Relaxed crystal structures

Y2Zr5O13 (P1), relaxed in r2SCAN:
{"group": "P1", "cell": {"a": 6.323, "b": 6.418, "c": 6.254, "alpha": 99.1, "beta": 99.89, "gamma": 100.86}, "sites": [["Zr", "1a", 0.978, 0.978, 0.978], ["Zr", "1a", 0.6085, 0.2803, 0.1481], ["Zr", "1a", 0.1436, 0.6094, 0.2857], ["Zr", "1a", 0.2856, 0.1354, 0.6155], ["Zr", "1a", 0.4388, 0.6684, 0.8563], ["Y", "1a", 0.8689, 0.4221, 0.7002], ["Y", "1a", 0.6958, 0.8527, 0.4246], ["O", "1a", 0.2994, 0.1005, 0.9497], ["O", "1a", 0.9375, 0.3031, 0.0759], ["O", "1a", 0.0725, 0.9288, 0.3048], ["O", "1a", 0.558, 0.1852, 0.4375], ["O", "1a", 0.4368, 0.5588, 0.1881], ["O", "1a", 0.2103, 0.4336, 0.5686], ["O", "1a", 0.6535, 0.947, 0.0827], ["O", "1a", 0.126, 0.6836, 0.9519], ["O", "1a", 0.957, 0.0933, 0.671], ["O", "1a", 0.3715, 0.8281, 0.5788], ["O", "1a", 0.5575, 0.3824, 0.8384], ["O", "1a", 0.8398, 0.5517, 0.3771], ["O", "1a", 0.743, 0.7351, 0.7527]]}

KLaZr7O16 (R3), relaxed in r2SCAN:
{"group": "R3", "cell": {"a": 6.415, "c": 26.919}, "sites": [["Zr", "3a", 0, 0, 0], ["K", "3a", 0, 0, 0.3335], ["La", "3a", 0, 0, 0.6665], ["Zr", "9b", 0.3706, 0, 0.1153], ["Zr", "9b", 0.628, 0.9968, 0.8848], ["O", "3a", 0, 0, 0.2363], ["O", "3a", 0, 0, 0.4292], ["O", "3a", 0, 0, 0.7638], ["O", "3a", 0, 0, 0.5718], ["O", "9b", 0.2891, 0.029, 0.0429], ["O", "9b", 0.7342, 0.0173, 0.9572], ["O", "9b", 0.7103, 0.9862, 0.137], ["O", "9b", 0.2897, 0.0133, 0.8631]]}

NaLaZr7O16 (R3), relaxed in r2SCAN:
{"group": "R3", "cell": {"a": 6.391, "c": 26.739}, "sites": [["Zr", "3a", 0, 0, 0], ["Na", "3a", 0, 0, 0.3331], ["La", "3a", 0, 0, 0.6666], ["Zr", "9b", 0.3716, -0.0023, 0.1146], ["Zr", "9b", 0.6267, 0.9954, 0.8854], ["O", "3a", 0, 0, 0.238], ["O", "3a", 0, 0, 0.4256], ["O", "3a", 0, 0, 0.7631], ["O", "3a", 0, 0, 0.5727], ["O", "9b", 0.2896, 0.023, 0.042], ["O", "9b", 0.7235, 0.0066, 0.9585], ["O", "9b", 0.7079, 0.9845, 0.1367], ["O", "9b", 0.2894, 0.0127, 0.8634]]}

RbLaZr7O16 (R3), relaxed in r2SCAN:
{"group": "R3", "cell": {"a": 6.432, "c": 27.052}, "sites": [["Zr", "3a", 0, 0, 0], ["Rb", "3a", 0, 0, 0.3338], ["La", "3a", 0, 0, 0.6665], ["Zr", "9b", 0.3699, 0.0015, 0.1158], ["Zr", "9b", 0.629, 0.9978, 0.8845], ["O", "3a", 0, 0, 0.235], ["O", "3a", 0, 0, 0.4313], ["O", "3a", 0, 0, 0.7646], ["O", "3a", 0, 0, 0.5712], ["O", "9b", 0.289, 0.0356, 0.0438], ["O", "9b", 0.7413, 0.0242, 0.9564], ["O", "9b", 0.7115, 0.9869, 0.1373], ["O", "9b", 0.2897, 0.0137, 0.8629]]}

Ca2Zr5O12 (P-1), relaxed in r2SCAN:
{"group": "P-1", "cell": {"a": 6.377, "b": 6.248, "c": 6.322, "alpha": 98.99, "beta": 98.95, "gamma": 100.19}, "sites": [["Zr", "1a", 0, 0, 0], ["Ca", "2i", 0.607, 0.3018, 0.1325], ["Zr", "2i", 0.1395, 0.6076, 0.3064], ["Zr", "2i", 0.3282, 0.1465, 0.6052], ["O", "2i", 0.3018, 0.0783, 0.9067], ["O", "2i", 0.9694, 0.3259, 0.083], ["O", "2i", 0.1116, 0.9451, 0.3164], ["O", "2i", 0.5886, 0.1757, 0.4394], ["O", "2i", 0.42, 0.5891, 0.2001], ["O", "2i", 0.1635, 0.4041, 0.5567]]}

Ba2Zr7O16 (P63/m), relaxed in r2SCAN:
{"group": "P6_3/m", "cell": {"a": 6.426, "c": 18.426}, "sites": [["Zr", "2c", "1/3", "2/3", 0.25], ["Ba", "2a", 0, 0, 0.25], ["Ba", "2d", "2/3", "1/3", 0.25], ["Zr", "12i", 0.9651, 0.665, 0.0751], ["O", "4e", 0, 0, 0.105], ["O", "4f", "2/3", "1/3", 0.1028], ["O", "12i", 0.0703, 0.6614, 0.1795], ["O", "12i", 0.6245, 0.6798, 0.043]]}

Ba2Zr7O16 (P-31c), relaxed in r2SCAN:
{"group": "P-31c", "cell": {"a": 6.478, "c": 18.135}, "sites": [["Zr", "2c", "1/3", "2/3", 0.25], ["Ba", "2a", 0, 0, 0.25], ["Ba", "2d", "2/3", "1/3", 0.25], ["Zr", "12i", 0.9646, 0.6648, 0.0755], ["O", "4e", 0, 0, 0.1028], ["O", "4f", "2/3", "1/3", 0.1014], ["O", "12i", 0.0649, 0.6631, 0.1827], ["O", "12i", 0.6223, 0.6798, 0.0439]]}
